Relaxed point defects in BiAg2Al4CuO12 (P-1)

Each is one defect in a periodic cell, named by the atoms that it adds and removes. Nearby atoms may have rearranged, and its site needn't be the most stable one. Unless it was free, the lattice is the bulk crystal's, which may come from another functional.

One O vacancy (Ag8Al16Bi4Cu4O47, net moment 6 μB), relaxed in r2SCAN:
79
Lattice="-0.0132 8.9415 5.109 -0.0229 -0.0459 10.2983 8.4549 2.9636 5.1171" pbc="T T T"
Cu 0.971 1.542 2.595
O 2.58 2.635 2.628
O 1.629 4.969 3.578
O 4.152 4.181 4.162
O 4.126 1.527 4.502
Al 5.24 2.953 5.115
Bi 1.984 3.126 5.104
Ag 4.215 5.919 5.102
Al 1.113 6.076 5.222
O 6.428 4.418 5.707
O 0.106 4.472 5.774
O 0.068 1.745 6.034
O 2.584 5.275 6.054
O 2.608 0.946 6.676
O 4.218 2.969 6.66
O 0.725 7.144 6.779
Al 1.072 1.443 7.636
O 1.608 3.231 7.601
O 7.929 3.295 7.597
Ag 0.02 4.447 7.749
Cu 3.183 4.388 7.701
Ag 6.325 4.457 7.704
Al 5.166 7.428 7.687
O 4.703 5.616 7.784
Al 8.327 7.683 7.954
Al 1.812 7.397 8.25
O 3.576 7.913 8.606
O 2.127 5.72 8.827
O 8.391 6.044 8.781
O 1.625 9.237 9.081
O 0.078 7.158 9.243
O 8.016 9.23 9.186
O 6.153 7.182 9.33
O 2.034 1.127 9.359
O 3.764 3.573 9.39
O 6.228 4.481 9.705
Al 5.292 2.878 10.202
Ag -0.021 8.904 10.205
Al 3.144 8.944 10.221
Ag 6.335 8.936 10.224
Ag 2.106 2.898 10.287
Bi 4.212 5.751 10.314
Al 7.343 5.949 10.277
Al 1.06 5.812 10.369
O 2.197 7.342 10.82
O 6.458 10.694 11.133
O 0.436 2.26 11.186
O 2.189 4.646 11.261
O 4.694 8.668 11.283
O 6.315 6.046 11.819
O 4.774 3.985 11.897
Al 4.34 10.217 12.543
O 3.697 6.233 12.718
Ag 4.166 1.434 12.82
Ag 2.088 7.408 12.822
Cu 5.32 7.432 12.793
Al 7.386 10.441 12.776
Al 3.13 4.404 12.861
O 0.465 8.593 12.913
O 6.919 8.628 12.899
Al 6.201 4.638 13.044
O 4.29 8.784 13.716
O 5.777 10.851 13.717
O 7.946 4.882 13.817
O 6.335 2.939 13.898
O 5.867 6.209 14.34
O 8.327 7.433 14.87
O 2.043 7.493 14.853
Al 3.288 8.846 15.148
Bi 8.306 3.127 15.264
Al 7.371 5.963 15.498
Bi 6.398 8.912 15.547
O 4.234 10.297 15.92
O 6.769 11.197 16.226
O 4.259 7.701 16.286
O 8.401 8.959 16.933
O 6.81 6.972 17.018
O 5.775 9.209 17.845
Cu 7.337 10.438 17.974
